Relaxed structures: Ge/Si0.6875Ge0.3125 on Si0.03125Ge0.96875(110)

Each layer is strained to the substrate's lattice, and an alloy is one quasirandom cell.

Bulk Ge, strained in its (110) plane (Ge), relaxed in r2SCAN+rVV10:
{"group": "Imma", "cell": {"a": 3.99, "b": 3.998, "c": 5.643}, "sites": [["Ge", "4e", 0, 0.25, 0.625]]}

Bulk Si0.6875Ge0.3125, strained in its (110) plane (10 Ge and 22 Si atoms), relaxed in r2SCAN+rVV10:
32
Lattice="7.9804 0 0 0 11.286 0 0 0 7.6833" pbc="T T T"
Si 5.966 4.241 0.99
Si 2.014 4.265 0.966
Si 3.993 5.606 0.966
Ge 7.977 5.652 0.969
Si 1.98 9.893 0.969
Si 6.001 9.886 0.964
Si 3.991 11.232 0.989
Si 0 11.266 0.965
Si 7.958 1.413 2.847
Ge 3.987 7.098 2.848
Si 4.013 1.388 2.88
Ge 1.994 2.798 2.876
Si 5.986 2.778 2.852
Si 0.005 7.104 2.901
Si 1.97 8.479 2.873
Si 6.012 8.473 2.878
Ge 6.024 4.24 4.772
Si 1.957 4.259 4.797
Ge 3.966 5.624 4.799
Si 0.023 5.679 4.794
Si 2.013 9.871 4.793
Si 5.968 9.865 4.798
Si 3.994 11.235 4.772
Ge 7.976 11.269 4.797
Ge 3.985 1.369 6.722
Ge 1.965 2.822 6.728
Si 0.001 7.098 6.704
Si 1.974 8.486 6.731
Si 6.008 8.479 6.726
Si 0.003 1.391 6.755
Ge 6.012 2.796 6.753
Ge 3.99 7.092 6.758

A superlattice of the two layers (84 Ge and 44 Si atoms), relaxed in r2SCAN:
128
Lattice="7.9804 0 0 0 11.286 0 0 0 31.359" pbc="T T T"
Ge 0.003 0.01 0.985
Ge 1.987 4.244 1
Ge 5.993 4.245 1.002
Ge 0.001 5.688 0.965
Ge 3.989 5.657 1.013
Ge 1.984 9.849 0.971
Ge 5.997 9.852 0.965
Ge 3.987 11.265 0.99
Ge 0 1.409 2.997
Ge 3.991 1.407 2.986
Ge 1.994 2.829 2.998
Ge 5.988 2.831 3
Ge -0.001 7.054 2.998
Ge 3.992 7.055 3.015
Ge 1.993 8.468 2.995
Ge 5.988 8.472 2.993
Ge 0.001 0.007 5.001
Ge 3.991 0.009 4.998
Ge 1.998 4.23 5.005
Ge 5.985 4.229 5.008
Ge 0 5.642 4.997
Ge 3.992 5.646 5.012
Ge 1.996 9.879 4.996
Ge 5.986 9.88 4.996
Ge 0.001 1.411 7.006
Ge 3.991 1.411 7.005
Ge 1.996 2.824 7.006
Ge 5.986 2.823 7.009
Ge 0.001 7.055 6.998
Ge 3.991 7.056 7.008
Ge 1.996 8.47 7
Ge 5.986 8.47 7
Ge 0.001 0.003 9.007
Ge 3.991 0.003 9.008
Ge 1.996 4.234 9.006
Ge 5.987 4.233 9.008
Ge 0.001 5.648 9.002
Ge 3.991 5.647 9.006
Ge 1.996 9.875 9.007
Ge 5.987 9.875 9.006
Ge 0.001 1.41 11.011
Ge 3.991 1.412 11.011
Ge 1.995 2.827 11.008
Ge 5.987 2.826 11.011
Ge 0.001 7.052 11.006
Ge 3.991 7.054 11.006
Ge 1.996 8.467 11.011
Ge 5.987 8.468 11.011
Ge 0.002 0.005 13.016
Ge 3.99 0.007 13.015
Ge 1.997 4.227 13.014
Ge 5.984 4.228 13.016
Ge 0.001 5.65 13.013
Ge 3.99 5.651 13.007
Ge 1.998 9.87 13.02
Ge 5.984 9.874 13.017
Ge 0 1.397 15.034
Ge 3.991 1.385 15.041
Ge 1.999 2.829 15.028
Ge 5.982 2.829 15.029
Ge 3.993 7.037 15.024
Ge 7.978 7.062 15.015
Ge 2.001 8.485 15.045
Ge 5.98 8.487 15.04
Si 3.994 5.594 16.945
Si 5.959 4.229 16.979
Si 2.02 4.254 16.957
Ge 7.976 5.61 16.994
Si 1.99 9.918 16.989
Si 5.991 9.908 16.99
Si 3.993 11.25 16.992
Si 7.977 11.255 16.972
Si 7.957 1.412 18.84
Si 5.983 2.769 18.84
Ge 3.985 7.099 18.822
Si 4.012 1.39 18.883
Ge 1.995 2.79 18.867
Si 0.005 7.105 18.891
Si 1.97 8.479 18.866
Si 6.009 8.469 18.873
Ge 6.025 4.242 20.752
Si 1.954 4.261 20.78
Ge 3.964 5.623 20.776
Si 0.023 5.682 20.784
Si 2.012 9.866 20.786
Si 5.967 9.86 20.791
Si 3.994 11.227 20.762
Ge 7.975 11.263 20.785
Si 0.002 1.389 22.739
Ge 3.985 1.367 22.705
Ge 1.964 2.82 22.71
Ge 6.012 2.795 22.732
Si 0.001 7.098 22.694
Ge 3.99 7.09 22.739
Si 1.973 8.483 22.719
Si 6.008 8.475 22.715
Si 2.013 4.262 24.632
Si 3.992 5.603 24.631
Ge 7.977 5.65 24.638
Si 1.981 9.893 24.634
Si 5.999 9.885 24.63
Si 7.979 11.262 24.63
Si 5.965 4.238 24.654
Si 3.99 11.23 24.652
Si 4.013 1.383 26.542
Si 7.956 1.411 26.51
Ge 1.994 2.793 26.541
Si 5.984 2.773 26.514
Ge 3.985 7.097 26.515
Si 1.968 8.478 26.534
Si 6.011 8.472 26.539
Si 0.004 7.106 26.566
Ge 6.025 4.243 28.428
Si 2.01 9.874 28.446
Si 3.994 11.228 28.429
Si 1.955 4.263 28.455
Ge 3.965 5.617 28.466
Si 0.023 5.674 28.452
Si 5.969 9.865 28.453
Ge 7.974 11.263 28.454
Si 0.003 1.402 30.394
Ge 3.984 1.391 30.352
Ge 1.961 2.813 30.371
Ge 6.016 2.788 30.395
Si 0.004 7.094 30.355
Ge 3.987 7.111 30.402
Si 1.968 8.468 30.356
Si 6.012 8.457 30.357
